Relaxed structures: P-1 CaGe2O5(010) on Fd-3m Si(100)

2 cells of CaGe2O5(010) on 5 of Si(100), with [100] along [001]; the film is strained by +1.2% and +0.2% in the plane and −0.3% along its normal. The learned potential PET-MAD placed the film on the substrate, for up to three pairs of terminations. DFT then relaxed up to 6 Å on each side of the interface, with the rest of the substrate held and the rest of the film rigid, and the same atoms of each slab alone.

The interface (16 Ca, 32 Ge, 10 H, 80 O and 85 Si atoms), relaxed in r2SCAN+rVV10:
223
Lattice="3.8403 3.8403 0 -11.5209 7.6806 0 0 0 60.48" pbc="T T F"
H -1.918 1.659 7.831
H -5.758 5.5 7.831
H -1.917 5.5 7.831
H -9.598 9.34 7.831
H -5.758 9.34 7.831
H -1.926 3.691 8.981
H 1.915 3.691 8.981
H -9.606 7.531 8.981
H -5.766 7.531 8.981
H -1.926 7.531 8.981
Si -1.921 2.223 9.204
Si 1.92 2.223 9.204
Si -5.761 6.063 9.204
Si -1.921 6.063 9.204
Si -5.761 9.904 9.204
Si -0.001 1.895 10.496
Si -7.682 5.736 10.496
Si -3.842 5.736 10.496
Si -0.001 5.736 10.496
Si -7.682 9.576 10.496
Si -3.84 3.818 11.852
Si 0 3.818 11.852
Si -7.68 7.658 11.852
Si -3.84 7.658 11.852
Si -7.68 11.498 11.852
Si -5.761 3.842 13.208
Si -1.921 3.842 13.208
Si 1.92 3.842 13.208
Si -9.601 7.683 13.208
Si -5.761 7.683 13.208
Si -1.92 1.92 14.563
Si 1.92 1.92 14.563
Si -5.76 5.76 14.563
Si -1.92 5.76 14.563
Si -5.76 9.601 14.563
Si 0 1.92 15.92
Si -7.681 5.76 15.92
Si -3.84 5.76 15.92
Si 0 5.76 15.92
Si -7.681 9.601 15.92
Si 0 0 17.278
Si -3.84 3.84 17.278
Si 0 3.84 17.278
Si -7.681 7.681 17.278
Si -3.84 7.681 17.278
Si -5.76 3.84 18.636
Si -1.92 3.84 18.636
Si 1.92 3.84 18.636
Si -9.601 7.681 18.636
Si -5.76 7.681 18.636
Si -1.92 1.92 19.994
Si 1.92 1.92 19.994
Si -5.76 5.76 19.994
Si -1.92 5.76 19.994
Si -5.76 9.601 19.994
Si 0 1.92 21.351
Si -7.681 5.76 21.351
Si -3.84 5.76 21.351
Si 0 5.76 21.351
Si -7.681 9.601 21.351
Si 0 0 22.709
Si -3.84 3.84 22.709
Si 0 3.84 22.709
Si -7.681 7.681 22.709
Si -3.84 7.681 22.709
Si -5.76 3.84 24.067
Si -1.92 3.84 24.067
Si 1.92 3.84 24.067
Si -9.601 7.681 24.067
Si -5.76 7.681 24.067
Si -1.92 1.92 25.425
Si 1.92 1.92 25.425
Si -5.76 5.76 25.425
Si -1.92 5.76 25.425
Si -5.76 9.601 25.425
Si 0 5.787 26.737
Si -0.01 1.935 26.817
Si -7.694 5.801 26.786
Si -3.825 5.769 26.825
Si -7.668 9.569 26.765
Si 0.008 3.93 28.126
Si -7.704 11.459 28.106
Si -3.818 3.801 28.154
Si -7.689 7.693 28.208
Si -3.773 7.751 28.153
Si 1.915 3.829 29.496
Si -1.899 3.931 29.513
Si -5.708 7.567 29.517
Si -9.694 7.886 29.532
Si -5.692 3.987 29.556
Si -5.416 9.645 30.439
Si -1.169 1.961 30.598
Si -2.636 5.88 30.601
Si 1.268 2.032 30.967
Si -5.003 5.845 30.984
O -8.23 5.773 31.728
O -1.687 1.732 32.2
Ca 0.007 0.283 33.325
Ca -5.579 3.983 33.264
O -0.746 5.596 33.325
Ge -8.734 5.965 33.399
O -6.63 9.532 33.356
Ge -2.863 2.083 33.452
O -2.917 3.78 33.878
O -8.675 7.622 33.926
O -3.958 8.631 34.327
O -2.92 6.311 34.478
O -8.723 10.164 34.51
O 1.742 4.787 34.57
Ge -1.71 4.91 34.8
Ge -7.498 8.775 34.814
Ge 1.237 3.06 35.143
O -0.52 3.455 35.069
Ge -4.507 6.912 35.067
O -6.256 7.36 35.061
O 0.579 1.266 35.517
O -5.173 5.116 35.488
O -0.609 6.055 36.089
O -6.355 9.897 36.095
Ge -4.293 3.939 36.489
O -2.564 4.324 36.469
Ca -7.348 5.885 36.492
Ge -10.044 7.773 36.501
O -8.321 8.176 36.485
Ca -1.604 2.034 36.565
O -3.93 7.371 36.731
O 1.873 3.473 36.778
O -4.96 3.998 38.123
O -10.723 7.841 38.128
Ge 1.132 3.504 38.338
Ca -1.57 5.492 38.342
Ge -4.628 7.344 38.338
Ca -7.33 9.332 38.342
O -0.587 3.137 38.355
O -6.347 6.978 38.355
O 1.223 5.217 38.761
O -4.537 9.058 38.761
O 1.998 2.375 39.359
O -3.762 6.215 39.359
O -2.677 3.892 39.563
O -8.438 7.732 39.563
Ge -1.512 2.526 39.92
Ge -4.392 4.445 39.921
Ge -7.273 6.366 39.92
Ge -10.152 8.286 39.921
O -0.346 1.161 40.278
O -6.106 5.001 40.278
O -1.179 6.518 40.483
O -6.94 10.359 40.483
O -0.407 3.675 41.079
O -6.167 7.515 41.079
O -2.436 1.915 41.486
Ca 2.385 3.4 41.5
Ge -0.315 5.388 41.503
O -8.196 5.755 41.486
Ca -3.376 7.241 41.5
Ge -6.075 9.229 41.503
O -3.806 4.891 41.688
O -9.566 8.731 41.688
O -1.015 5.404 43.109
O -6.775 9.244 43.109
O -0.464 0.701 43.311
Ca -1.447 3.055 43.299
O -6.225 4.541 43.311
Ge -4.506 4.907 43.294
Ca -7.208 6.896 43.299
Ge -10.266 8.748 43.294
O 1.346 2.78 43.718
O -4.415 6.621 43.718
O -3.64 3.778 44.316
O -9.4 7.619 44.316
O 1.286 5.295 44.52
O -4.475 9.136 44.52
Ge 2.451 3.929 44.877
Ge -0.429 5.849 44.878
Ge -3.31 7.769 44.877
Ge -6.189 9.689 44.878
O -2.143 6.404 45.235
O -7.904 10.245 45.235
O -1.057 4.082 45.439
O -6.817 7.922 45.439
O -0.284 1.238 46.035
O -6.045 5.079 46.035
O 1.527 3.319 46.443
O -4.234 7.159 46.443
Ge -0.193 2.951 46.46
Ca -3.253 4.804 46.457
Ge -5.953 6.792 46.46
Ca -9.014 8.644 46.457
O 0.157 6.294 46.645
O -5.603 10.135 46.645
O -0.971 3.012 48
O -6.731 6.852 48
Ca 2.574 4.372 48.257
Ge -0.49 6.343 48.306
Ca -3.186 8.213 48.257
Ge -6.251 10.184 48.306
O -2.212 5.964 48.354
O -7.972 9.805 48.354
O -4.082 4.205 48.704
O -9.842 8.046 48.704
O 0.396 5.148 49.266
O -5.364 8.988 49.266
Ge -0.282 3.34 49.63
Ge -6.043 7.18 49.63
O 1.471 2.961 49.718
O -4.29 6.802 49.718
O -0.725 1.625 50.15
Ge -3.086 5.352 50.08
O -6.486 5.465 50.15
Ge -8.847 9.192 50.08
O -1.753 3.979 50.432
O -7.514 7.82 50.432
O -1.936 6.503 50.969
O -7.697 10.343 50.969
Ge -0.081 0.534 51.46
Ca -2.78 2.244 51.463
Ge -5.842 4.375 51.46
O -4.051 4.582 51.471
Ca -8.54 6.085 51.463
O -9.811 8.422 51.471
O -1.239 1.034 52.611
O -7 4.874 52.611

The strained slab of P-1 CaGe2O5(010) alone (16 Ca, 32 Ge and 80 O atoms), relaxed in r2SCAN+rVV10:
128
Lattice="3.8403 3.8403 0 -11.5209 7.6806 0 0 0 33.6" pbc="T T F"
O -1.626 1.646 6.58
O -7.386 5.487 6.58
Ca -0.086 0.429 7.718
Ge -2.775 2.141 7.737
Ca -5.846 4.269 7.719
O -0.724 5.764 7.728
Ge -8.535 5.981 7.736
O -6.484 9.605 7.728
O -2.836 3.847 8.239
O -8.596 7.687 8.239
O -3.012 6.379 8.775
O -8.772 10.219 8.774
O 1.71 4.889 9.047
O -4.051 8.729 9.047
Ge -1.684 4.999 9.117
Ge -7.444 8.839 9.117
O -0.486 3.542 9.466
O -6.246 7.382 9.467
Ge 1.268 3.171 9.565
Ge -4.492 7.012 9.565
O 0.592 1.361 9.923
O -5.169 5.202 9.923
O -0.684 6.143 10.49
O -6.445 9.983 10.49
O -2.552 4.393 10.835
O -8.312 8.233 10.835
Ca -1.584 2.139 10.942
Ge -4.273 4.006 10.875
Ca -7.345 5.979 10.942
Ge -10.033 7.847 10.874
O 1.939 3.506 11.201
O -3.821 7.346 11.201
O -4.905 4.058 12.532
O -10.665 7.899 12.532
Ge 1.164 3.565 12.743
Ca -1.538 5.553 12.748
Ge -4.596 7.405 12.743
Ca -7.299 9.394 12.748
O -0.555 3.199 12.76
O -6.316 7.039 12.76
O 1.255 5.279 13.167
O -4.506 9.119 13.167
O 2.03 2.436 13.764
O -3.73 6.276 13.764
O -2.645 3.953 13.969
O -8.406 7.794 13.969
Ge -1.48 2.587 14.326
Ge -4.36 4.507 14.326
Ge -7.241 6.427 14.326
Ge -10.12 8.347 14.326
O -0.314 1.222 14.684
O -6.074 5.062 14.684
O -1.148 6.58 14.888
O -6.908 10.42 14.888
O -0.375 3.736 15.484
O -6.135 7.577 15.484
O -2.404 1.976 15.892
Ca 2.416 3.462 15.906
Ge -0.283 5.45 15.909
O -8.165 5.817 15.892
Ca -3.344 7.302 15.906
Ge -6.044 9.29 15.909
O -3.774 4.952 16.094
O -9.534 8.793 16.094
O -0.983 5.465 17.515
O -6.743 9.305 17.515
O -0.433 0.762 17.717
Ca -1.416 3.117 17.704
O -6.193 4.602 17.717
Ge -4.474 4.969 17.7
Ca -7.176 6.957 17.704
Ge -10.234 8.809 17.7
O 1.377 2.842 18.124
O -4.383 6.682 18.124
O -3.608 3.839 18.721
O -9.368 7.68 18.721
O 1.318 5.357 18.926
O -4.443 9.197 18.926
Ge 2.483 3.99 19.283
Ge -0.397 5.91 19.283
Ge -3.278 7.831 19.283
Ge -6.158 9.75 19.283
O -2.111 6.466 19.641
O -7.872 10.306 19.641
O -1.025 4.143 19.845
O -6.786 7.983 19.845
O -0.253 1.3 20.441
O -6.013 5.14 20.441
O 1.559 3.38 20.848
O -4.202 7.22 20.848
Ge -0.161 3.013 20.866
Ca -3.221 4.865 20.862
Ge -5.921 6.853 20.866
Ca -8.982 8.706 20.862
O -3.651 2.515 21.05
O -9.412 6.356 21.05
O -0.939 3.073 22.406
O -6.699 6.913 22.406
Ca 2.606 4.434 22.663
Ge -0.459 6.404 22.712
Ca -3.155 8.274 22.663
Ge -6.219 10.245 22.712
O -2.18 6.026 22.76
O -7.941 9.866 22.76
O -4.05 4.266 23.11
O -9.81 8.107 23.11
O 0.428 5.209 23.672
O -5.332 9.049 23.672
Ge -0.251 3.401 24.035
Ge -6.011 7.242 24.035
O 1.503 3.023 24.123
O -4.258 6.863 24.123
Ge -3.054 5.413 24.486
Ge -8.815 9.254 24.486
O -0.693 1.686 24.555
O -6.454 5.526 24.555
O -1.721 4.041 24.837
O -7.482 7.881 24.837
O -1.905 6.564 25.374
O -7.665 10.405 25.374
Ge -0.049 0.595 25.866
Ca -2.748 2.306 25.869
Ge -5.81 4.436 25.866
O -4.019 4.644 25.877
Ca -8.508 6.146 25.869
O -9.779 8.484 25.877
O -1.208 1.095 27.016
O -6.968 4.935 27.016
